Relaxed surfaces of Mn5Rh4Pt (R-3m)

Miller indices refer to the conventional cell with roughly a = 4.3 Å, c = 26.4 Å. A slab's termination, or an adsorbate's site, needn't be the most stable one. Unless it was free, the lattice is the bulk crystal's, which may come from another functional.

A (10-17) slab (40 Mn, 8 Pt and 32 Rh atoms), relaxed in r2SCAN:
80
Lattice="4.314 0 0 0 24.7935 0 0 0 24.9652" pbc="T T F"
Mn 0 15.289 7.284
Rh 2.157 16.894 7.524
Rh 0 4.659 7.603
Mn 0 18.395 7.737
Mn 2.157 6.064 7.805
Rh 2.157 19.934 8.044
Rh 0 7.555 8.091
Mn 2.157 9.082 8.209
Mn 0 21.462 8.208
Pt 0 10.574 8.63
Mn 2.157 12.081 8.574
Pt 2.157 22.953 8.62
Mn 0 24.452 8.644
Rh 2.157 1.05 9.145
Rh 0 13.46 9.128
Mn 0 2.609 9.226
Mn 2.157 14.972 9.212
Rh 2.157 4.1 9.535
Rh 0 16.483 9.575
Mn 2.157 18.026 9.808
Mn 0 5.642 9.858
Rh 2.157 7.189 10.128
Rh 0 19.555 10.083
Mn 0 8.648 10.401
Mn 2.157 21.022 10.371
Rh 2.157 10.185 10.621
Rh 0 22.573 10.622
Mn 0 11.621 10.979
Mn 2.157 24.033 10.955
Pt 2.157 13.114 11.136
Pt 0 0.735 11.168
Mn 2.157 2.262 11.392
Mn 0 14.645 11.433
Rh 0 3.718 11.666
Rh 2.157 16.118 11.653
Mn 2.157 5.255 11.898
Mn 0 17.658 11.908
Rh 0 6.747 12.221
Rh 2.157 19.143 12.196
Mn 2.157 8.256 12.502
Mn 0 20.644 12.463
Rh 2.157 22.153 12.744
Rh 0 9.756 12.77
Mn 2.157 11.241 13.057
Mn 0 23.645 13.068
Rh 2.157 0.388 13.3
Rh 0 12.781 13.313
Mn 2.157 14.254 13.532
Mn 0 1.844 13.573
Pt 2.157 3.371 13.797
Pt 0 15.785 13.829
Mn 0 4.867 14.01
Mn 2.157 17.279 13.986
Rh 2.157 6.326 14.344
Rh 0 18.715 14.344
Mn 0 7.877 14.594
Mn 2.157 20.252 14.565
Rh 0 21.71 14.838
Rh 2.157 9.345 14.882
Mn 2.157 23.257 15.107
Mn 0 10.873 15.157
Rh 0 0.006 15.43
Rh 2.157 12.417 15.39
Mn 2.157 1.497 15.739
Rh 0 3.056 15.82
Mn 0 13.927 15.754
Rh 2.157 15.439 15.837
Mn 2.157 4.448 16.321
Pt 0 5.947 16.346
Pt 2.157 18.325 16.336
Mn 0 16.818 16.391
Mn 2.157 7.438 16.757
Mn 0 19.817 16.757
Rh 0 8.965 16.921
Rh 2.157 21.345 16.874
Mn 2.157 10.504 17.228
Mn 0 22.836 17.16
Rh 0 12.005 17.442
Rh 2.157 24.24 17.362
Mn 2.157 13.61 17.68

A (10-17) slab (40 Mn, 8 Pt and 32 Rh atoms), relaxed in r2SCAN with the first 32 atoms held:
80
Lattice="4.314 0 0 0 24.7935 0 0 0 24.7082" pbc="T T F"
Mn 0 3.353 10.379
Mn 2.157 15.75 10.379
Rh 2.157 4.895 10.606
Rh 0 17.291 10.606
Mn 0 6.361 10.907
Mn 2.157 18.758 10.907
Pt 2.157 7.882 11.154
Pt 0 20.278 11.154
Mn 0 9.402 11.402
Mn 2.157 21.799 11.402
Rh 2.157 10.869 11.703
Rh 0 23.265 11.703
Mn 2.157 0.014 11.93
Mn 0 12.411 11.93
Rh 0 1.486 12.226
Rh 2.157 13.883 12.226
Mn 2.157 2.997 12.483
Mn 0 15.394 12.483
Rh 0 4.508 12.74
Rh 2.157 16.905 12.74
Mn 2.157 5.98 13.035
Mn 0 18.377 13.035
Rh 0 7.522 13.262
Rh 2.157 19.919 13.262
Mn 2.157 8.988 13.563
Mn 0 21.385 13.563
Pt 0 10.509 13.811
Pt 2.157 22.906 13.811
Mn 2.157 12.03 14.058
Mn 0 24.426 14.058
Rh 2.157 1.099 14.36
Rh 0 13.496 14.36
Mn 0 10.062 7.288
Mn 2.157 22.459 7.288
Rh 2.157 11.656 7.535
Rh 0 24.052 7.535
Mn 2.157 0.753 7.746
Mn 0 13.15 7.746
Rh 0 2.276 8.054
Rh 2.157 14.673 8.054
Mn 2.157 3.797 8.199
Mn 0 16.193 8.199
Pt 0 5.292 8.599
Mn 2.157 6.818 8.595
Pt 2.157 17.689 8.599
Mn 0 19.215 8.595
Rh 0 8.223 9.108
Rh 2.157 20.619 9.108
Mn 2.157 9.734 9.227
Mn 0 22.131 9.227
Rh 0 11.244 9.586
Rh 2.157 23.64 9.586
Mn 0 0.372 9.834
Mn 2.157 12.769 9.834
Rh 2.157 1.898 10.099
Rh 0 14.295 10.099
Mn 0 2.624 14.581
Mn 2.157 15.021 14.581
Rh 2.157 4.081 14.844
Rh 0 16.478 14.844
Mn 0 5.622 15.098
Mn 2.157 18.018 15.098
Rh 2.157 7.151 15.408
Rh 0 19.548 15.408
Mn 0 8.641 15.717
Mn 2.157 21.038 15.717
Rh 2.157 10.196 15.824
Rh 0 22.592 15.824
Mn 0 11.601 16.33
Mn 2.157 23.998 16.33
Pt 0 0.72 16.377
Pt 2.157 13.116 16.377
Mn 2.157 2.202 16.777
Mn 0 14.599 16.777
Rh 0 3.726 16.886
Rh 2.157 16.123 16.886
Mn 2.157 5.216 17.163
Mn 0 17.613 17.163
Rh 0 6.619 17.352
Rh 2.157 19.015 17.352

A (0001) slab (20 Mn, 4 Pt and 16 Rh atoms), relaxed in r2SCAN:
40
Lattice="4.314 0 0 0 7.4721 0 0 0 31.9678" pbc="T T F"
Pt 0 2.49 7.388
Mn 2.157 1.177 8.041
Mn 0 5.029 8.081
Rh 2.157 3.719 8.898
Rh 0 0.02 8.96
Mn 2.157 6.206 9.804
Mn 0 2.511 9.904
Rh 2.157 1.231 10.701
Rh 0 4.996 10.68
Mn 2.157 3.741 11.557
Mn 0 7.467 11.577
Rh 0 2.493 12.477
Rh 2.157 6.225 12.457
Mn 2.157 1.242 13.315
Mn 0 4.984 13.308
Rh 0 -0.001 14.239
Rh 2.157 3.737 14.234
Mn 0 2.492 15.082
Mn 2.157 6.226 15.076
Pt 2.157 1.245 15.984
Pt 0 4.981 15.984
Mn 2.157 3.737 16.892
Mn 0 7.471 16.886
Rh 0 2.491 17.729
Rh 2.157 6.226 17.734
Mn 2.157 1.248 18.653
Mn 0 4.979 18.659
Rh 2.157 3.738 19.511
Rh 0 7.47 19.49
Mn 0 2.496 20.39
Mn 2.157 6.222 20.411
Rh 2.157 1.26 21.266
Rh 0 4.967 21.287
Mn 0 7.452 22.064
Mn 2.157 3.757 22.164
Rh 0 2.47 23.008
Rh 2.157 6.243 23.069
Mn 2.157 1.314 23.927
Mn 0 4.933 23.887
Pt 0 0.001 24.579

A (10-11) slab (30 Mn, 6 Pt and 24 Rh atoms), relaxed in r2SCAN with the first 24 atoms held:
60
Lattice="4.314 0 0 0 17.8029 0 0 0 25.0679" pbc="T T F"
Mn 0 1.595 10.499
Mn 2.157 10.497 10.499
Rh 2.157 7.878 10.869
Rh 0 16.779 10.869
Mn 2.157 5.235 11.243
Mn 0 14.136 11.243
Rh 2.157 2.592 11.616
Rh 0 11.493 11.616
Mn 0 8.874 11.986
Mn 2.157 17.776 11.986
Rh 0 6.294 12.351
Rh 2.157 15.195 12.351
Mn 0 3.694 12.718
Mn 2.157 12.595 12.718
Pt 0 1.045 13.092
Pt 2.157 9.947 13.092
Mn 2.157 7.299 13.467
Mn 0 16.2 13.467
Rh 2.157 4.698 13.834
Rh 0 13.6 13.834
Mn 2.157 2.118 14.199
Mn 0 11.019 14.199
Rh 0 8.4 14.569
Rh 2.157 17.302 14.569
Rh 0 7.299 7.382
Rh 2.157 16.2 7.382
Mn 0 4.675 7.625
Mn 2.157 13.577 7.625
Rh 0 2.071 8.106
Rh 2.157 10.973 8.106
Mn 2.157 8.363 8.265
Mn 0 17.264 8.265
Rh 2.157 5.771 8.677
Rh 0 14.672 8.677
Mn 2.157 3.177 8.989
Mn 0 12.078 8.989
Pt 2.157 0.527 9.326
Pt 0 9.428 9.326
Mn 0 6.778 9.8
Mn 2.157 15.679 9.8
Rh 0 4.183 10.163
Rh 2.157 13.084 10.163
Mn 0 5.761 14.92
Mn 2.157 14.662 14.92
Rh 0 3.12 15.294
Rh 2.157 12.022 15.294
Mn 0 0.443 15.787
Mn 2.157 9.344 15.787
Rh 2.157 6.785 16.048
Rh 0 15.687 16.048
Mn 2.157 4.195 16.43
Mn 0 13.096 16.43
Pt 2.157 1.583 16.715
Pt 0 10.485 16.715
Mn 0 7.882 17.144
Mn 2.157 16.784 17.144
Rh 0 5.239 17.394
Rh 2.157 14.14 17.394
Mn 0 2.623 17.83
Mn 2.157 11.524 17.83

A (10-14) slab (40 Mn, 8 Pt and 32 Rh atoms), relaxed in r2SCAN:
80
Lattice="4.314 0 0 0 20.2484 0 0 0 26.7296" pbc="T T F"
Mn 0 9.686 7.26
Mn 0 19.81 7.26
Rh 0 4.68 7.396
Rh 0 14.805 7.396
Mn 2.157 6.026 7.847
Mn 2.157 16.15 7.847
Rh 2.157 0.937 7.933
Rh 2.157 11.061 7.933
Mn 0 2.33 8.505
Pt 0 7.368 8.529
Mn 0 12.454 8.505
Pt 0 17.492 8.529
Mn 2.157 8.759 9.018
Mn 2.157 18.883 9.018
Rh 2.157 3.711 9.131
Rh 2.157 13.835 9.131
Mn 0 5.039 9.838
Rh 0 10.09 9.81
Mn 0 15.163 9.838
Rh 0 20.214 9.81
Mn 2.157 1.412 10.425
Mn 2.157 11.536 10.425
Rh 2.157 6.474 10.454
Rh 2.157 16.598 10.454
Rh 0 2.737 11.103
Mn 0 7.794 11.114
Rh 0 12.861 11.103
Mn 0 17.919 11.114
Mn 2.157 4.135 11.722
Pt 2.157 9.192 11.705
Mn 2.157 14.26 11.722
Pt 2.157 19.316 11.705
Mn 0 0.463 12.398
Rh 0 5.518 12.398
Mn 0 10.587 12.398
Rh 0 15.643 12.398
Rh 2.157 1.816 13.044
Rh 2.157 11.941 13.044
Mn 2.157 6.869 13.06
Mn 2.157 16.993 13.06
Mn 0 3.228 13.669
Rh 0 8.28 13.685
Mn 0 13.352 13.669
Rh 0 18.405 13.685
Rh 2.157 4.578 14.332
Mn 2.157 9.634 14.331
Rh 2.157 14.702 14.332
Mn 2.157 19.758 14.331
Pt 0 0.905 15.024
Mn 0 5.961 15.007
Pt 0 11.029 15.024
Mn 0 16.085 15.007
Mn 2.157 2.302 15.616
Rh 2.157 7.36 15.627
Mn 2.157 12.426 15.616
Rh 2.157 17.484 15.627
Rh 0 3.623 16.276
Mn 0 8.685 16.304
Rh 0 13.747 16.276
Mn 0 18.809 16.304
Rh 2.157 0.007 16.92
Mn 2.157 5.058 16.892
Rh 2.157 10.131 16.92
Mn 2.157 15.182 16.892
Rh 0 6.386 17.599
Rh 0 16.51 17.599
Mn 0 1.338 17.711
Mn 0 11.462 17.711
Pt 2.157 2.728 18.201
Mn 2.157 7.767 18.224
Pt 2.157 12.853 18.201
Mn 2.157 17.891 18.224
Rh 0 9.16 18.796
Rh 0 19.284 18.796
Mn 0 4.071 18.883
Mn 0 14.195 18.883
Rh 2.157 5.416 19.334
Rh 2.157 15.54 19.334
Mn 2.157 0.411 19.47
Mn 2.157 10.535 19.47

A (01-15) slab (40 Mn, 8 Pt and 32 Rh atoms), relaxed in r2SCAN with the first 40 atoms held:
80
Lattice="4.314 0 0 0 21.5831 0 0 0 25.0519" pbc="T T F"
Mn 2.157 4.318 10.239
Mn 0 6.451 10.221
Mn 2.157 8.613 10.224
Mn 0 15.109 10.239
Mn 2.157 17.243 10.221
Mn 0 19.405 10.224
Mn 2.157 0.022 10.254
Mn 0 2.184 10.257
Mn 0 10.814 10.254
Mn 2.157 12.976 10.257
Rh 2.157 2.151 11.758
Rh 0 4.329 11.772
Rh 2.157 6.498 11.779
Pt 0 8.636 11.765
Rh 2.157 10.774 11.75
Rh 0 12.942 11.758
Rh 2.157 15.121 11.772
Rh 0 17.29 11.779
Pt 2.157 19.427 11.765
Rh 0 21.565 11.75
Mn 2.157 0.029 13.308
Mn 0 2.162 13.29
Mn 2.157 4.296 13.273
Mn 0 6.458 13.275
Mn 2.157 8.658 13.305
Mn 0 10.82 13.308
Mn 2.157 12.954 13.29
Mn 0 15.087 13.273
Mn 2.157 17.249 13.275
Mn 0 19.45 13.305
Rh 2.157 2.174 14.823
Rh 0 4.342 14.83
Pt 2.157 6.48 14.816
Rh 0 8.618 14.802
Rh 2.157 10.787 14.809
Rh 0 12.965 14.823
Rh 2.157 15.134 14.83
Pt 0 17.272 14.816
Rh 2.157 19.41 14.802
Rh 0 21.578 14.809
Mn 2.157 0.074 7.173
Mn 0 2.181 7.215
Mn 2.157 4.315 7.229
Mn 0 6.453 7.221
Mn 2.157 8.583 7.2
Mn 0 10.865 7.173
Mn 2.157 12.972 7.215
Mn 0 15.107 7.229
Mn 2.157 17.245 7.221
Mn 0 19.375 7.2
Rh 0 8.669 8.649
Rh 2.157 19.461 8.649
Rh 2.157 2.138 8.663
Rh 0 4.302 8.674
Rh 2.157 6.485 8.679
Pt 2.157 10.769 8.672
Rh 0 12.93 8.663
Rh 2.157 15.094 8.674
Rh 0 17.276 8.679
Pt 0 21.56 8.672
Mn 2.157 0.022 16.328
Mn 0 2.16 16.333
Mn 0 10.814 16.328
Mn 2.157 12.952 16.333
Mn 2.157 4.295 16.384
Mn 0 6.508 16.395
Mn 2.157 8.662 16.352
Mn 0 15.086 16.384
Mn 2.157 17.299 16.395
Mn 0 19.453 16.352
Rh 0 0.039 17.689
Rh 2.157 2.125 17.744
Rh 2.157 6.513 17.712
Rh 0 8.711 17.691
Rh 2.157 10.83 17.689
Rh 0 12.916 17.744
Rh 0 17.305 17.712
Rh 2.157 19.503 17.691
Pt 0 4.309 17.762
Pt 2.157 15.1 17.762
